Relaxed structures: In0.5625Al0.0625Ga0.375As/In0.5Ga0.5As on InP(001)

Each layer is strained to the substrate's lattice, and an alloy is one quasirandom cell.

A superlattice of the two layers (Al2As48Ga19In27), relaxed in r2SCAN:
96
Lattice="8.3226 0 0 0 8.3226 0 0 0 35.2652" pbc="T T T"
Al 4.2 4.16 0.736
In 8.284 4.164 0.689
In 8.277 8.316 0.749
In 4.198 8.317 0.757
As 2.168 4.188 2.094
As 6.156 4.078 2.219
As 2.073 8.298 2.266
As 6.241 0.091 2.388
In 2.09 2.142 3.719
Ga 6.231 2.145 3.737
In 2.092 6.178 3.774
In 6.231 6.187 3.779
As 4.263 2.183 5.202
As 8.22 2.19 5.185
As 0.001 6.137 5.33
As 4.16 6.141 5.35
In 4.197 0.044 6.713
In 8.283 0.043 6.718
Ga 4.196 4.118 6.715
Ga 8.287 4.119 6.709
As 2.081 4.055 8.026
As 6.242 4.153 8.136
As 2.089 0.105 8.22
As 6.229 8.319 8.328
Ga 2.095 2.137 9.558
Ga 6.23 2.127 9.575
In 2.101 6.186 9.581
Ga 6.231 6.186 9.592
As 0.003 2.115 10.879
As 4.161 2.196 10.948
As 8.22 6.224 11.004
As 4.274 6.135 11.075
In 4.195 0.048 12.471
In 8.28 0.055 12.481
Al 4.197 4.121 12.477
In 8.286 4.122 12.532
As 2.202 4.144 13.888
As 2.079 0.013 13.988
As 6.117 4.041 14.006
As 6.235 0.127 14.105
In 2.118 2.113 15.532
Ga 6.197 2.119 15.536
In 2.124 6.208 15.479
In 6.204 6.216 15.475
As 8.215 2.186 16.942
As 0 6.142 16.979
As 4.265 2.078 17.063
As 4.167 6.25 17.096
In 8.29 0.005 18.42
Ga 4.192 4.165 18.416
Ga 8.283 4.163 18.398
Ga 4.203 8.321 18.441
As 2.075 4.14 19.7
As 2.189 0.025 19.818
As 6.239 4.237 19.816
As 6.14 8.236 19.933
In 2.114 6.204 21.305
Ga 6.203 6.197 21.308
In 2.125 2.124 21.355
In 6.207 2.114 21.362
As 8.214 6.238 22.707
As 4.267 6.133 22.827
As 0.007 2.074 22.857
As 4.164 2.189 22.979
In 8.288 4.203 24.343
In 8.278 8.27 24.35
Ga 4.203 4.207 24.358
In 4.198 8.279 24.354
As 2.185 4.27 25.752
As 6.142 4.167 25.867
As 2.076 8.211 25.866
As 6.239 0.004 25.982
Ga 2.117 6.204 27.249
In 2.112 2.114 27.258
Ga 6.204 2.12 27.283
Ga 6.212 6.212 27.264
As 0.004 6.137 28.556
As 8.219 2.186 28.674
As 4.164 6.236 28.659
As 4.26 2.079 28.777
Ga 4.189 4.199 30.07
Ga 8.287 4.206 30.06
Ga 4.199 8.277 30.075
In 8.292 8.282 30.071
As 2.078 4.178 31.362
As 6.237 4.274 31.47
As 2.193 8.309 31.461
As 6.134 8.204 31.57
In 2.129 2.113 32.955
In 6.202 2.106 32.956
In 2.12 6.211 33.009
Ga 6.197 6.207 32.996
As 0.003 2.061 34.442
As 8.21 6.256 34.397
As 4.273 6.136 34.534
As 4.166 2.182 34.579
